Relaxed crystal structures

Hf2CuGe4 (Cmcm), relaxed in PBEsol:
{"group": "Cmcm", "cell": {"a": 3.764, "b": 32.683, "c": 3.748}, "sites": [["Hf", "4c", 0, 0.0472, 0.25], ["Hf", "4c", 0, 0.322, 0.25], ["Cu", "4c", 0, 0.7499, 0.25], ["Ge", "4c", 0, 0.2016, 0.25], ["Ge", "4c", 0, 0.4722, 0.25], ["Ge", "4c", 0, 0.613, 0.25], ["Ge", "4c", 0, 0.8867, 0.25]]}

Sc3Ge4 (Cmcm), relaxed in PBEsol:
{"group": "Cmcm", "cell": {"a": 3.793, "b": 10.057, "c": 13.556}, "sites": [["Sc", "4c", 0, 0.0547, 0.25], ["Sc", "8f", 0, 0.334, 0.0974], ["Ge", "4a", 0, 0, 0], ["Ge", "4c", 0, 0.7874, 0.25], ["Ge", "8f", 0, 0.3759, 0.6083]]}

La8Ge5Te (I-4), relaxed in PBEsol:
{"group": "I-4", "cell": {"a": 9.277, "c": 9.232}, "sites": [["La", "8g", 0.0696, 0.3158, 0.939], ["La", "8g", 0.0735, 0.1695, 0.3087], ["Ge", "2a", 0, 0, 0], ["Ge", "8g", 0.1284, 0.2495, 0.6231], ["Te", "2c", 0, 0.5, 0.25]]}
